Relaxed crystal structures

CdCo2O4 (Fd-3m), relaxed in r2SCAN:
{"group": "Fd-3m", "origin": 2, "cell": {"a": 8.344}, "sites": [["Cd", "8a", 0.125, 0.125, 0.125], ["Co", "16d", 0.5, 0.5, 0.5], ["O", "32e", 0.271, 0.271, 0.271]]}

ZnAl2O4 (Fd-3m), relaxed in PBEsol:
{"group": "Fd-3m", "origin": 2, "cell": {"a": 8.091}, "sites": [["Zn", "8a", 0.125, 0.125, 0.125], ["Al", "16d", 0.5, 0.5, 0.5], ["O", "32e", 0.2639, 0.2639, 0.2639]]}
